Relaxed point defects in Zr5Pb4 (P63/mcm)

Each is one defect in a periodic cell, named by the atoms that it adds and removes. Nearby atoms may have rearranged, and its site needn't be the most stable one. Unless it was free, the lattice is the bulk crystal's, which may come from another functional.

One interstitial O atom (OPb24Zr30, net moment 0.5 μB), relaxed in r2SCAN with the lattice free:
55
Lattice="8.9847 0.0478 0 4.4508 -7.7629 0 0 0 -18.2262" pbc="T T T"
Pb 10.23 -7.478 -16.714
Zr 3.399 -5.388 -16.714
Pb 6.277 -4.691 -16.714
Pb 10.529 -3.028 -16.714
Zr 7.689 -2.09 -16.714
O 4.022 -1.384 -16.714
Zr 2.553 0.008 -16.714
Pb 4.459 -7.725 -15.197
Zr 8.932 -5.191 -15.15
Zr 4.421 -2.658 -15.143
Pb 7.205 -2.983 -13.664
Zr 10.208 -2.151 -13.699
Zr 6.453 0.017 -13.685
Zr 5.719 -5.582 -13.646
Pb 11.697 -4.746 -13.629
Pb 3.46 0.012 -13.625
Zr 8.944 -5.156 -12.131
Zr 4.454 -2.579 -12.094
Pb 8.973 0.024 -12.149
Zr 12.182 -5.545 -10.622
Pb 6.192 -4.763 -10.615
Pb 10.684 -2.958 -10.634
Zr 7.697 -2.168 -10.629
Zr 2.517 0.005 -10.624
Pb 5.515 0.02 -10.629
Zr 8.957 -5.155 -9.114
Zr 4.461 -2.58 -9.11
Pb 8.972 0.031 -9.116
Zr 5.72 -5.581 -7.601
Pb 11.714 -4.735 -7.601
Pb 7.223 -2.982 -7.601
Zr 10.223 -2.15 -7.601
Pb 3.454 0.01 -7.601
Zr 6.446 0.019 -7.601
Zr 8.957 -5.155 -6.087
Zr 4.461 -2.58 -6.092
Pb 8.972 0.031 -6.085
Zr 12.182 -5.545 -4.579
Pb 6.192 -4.763 -4.586
Pb 10.684 -2.958 -4.568
Zr 7.697 -2.168 -4.572
Zr 2.517 0.005 -4.578
Pb 5.515 0.02 -4.572
Zr 8.944 -5.156 -3.07
Zr 4.454 -2.579 -3.108
Pb 8.973 0.024 -3.052
Zr 5.719 -5.582 -1.555
Pb 11.697 -4.746 -1.573
Pb 3.46 0.012 -1.577
Pb 7.205 -2.982 -1.537
Zr 10.208 -2.151 -1.503
Zr 6.453 0.017 -1.516
Zr 8.932 -5.191 -0.051
Zr 4.421 -2.658 -0.059
Pb 4.459 -7.725 -0.005
